Relaxed structures from a DFT study of the gas-phase oxidative addition PtCl2(CO)2 + H2 → PtH2Cl2(CO)2

They can include metastable forms and fragments. Learned potentials proposed many of the starting structures.

A free molecule (2 C, 2 Cl, 2 H, 2 O and 1 Pt atoms, singlet), relaxed in ωB97X-D3(BJ):
9
pbc="F F F"
Pt 0.286 0.2 -0.318
C -1.516 0.886 0.534
O -2.464 1.343 0.926
C 0.421 -1.651 0.684
O 0.586 -2.653 1.162
Cl 1.536 1.252 1.33
Cl -0.853 -0.775 -2.091
H 1.608 -0.094 -1.067
H 0.396 1.493 -1.161
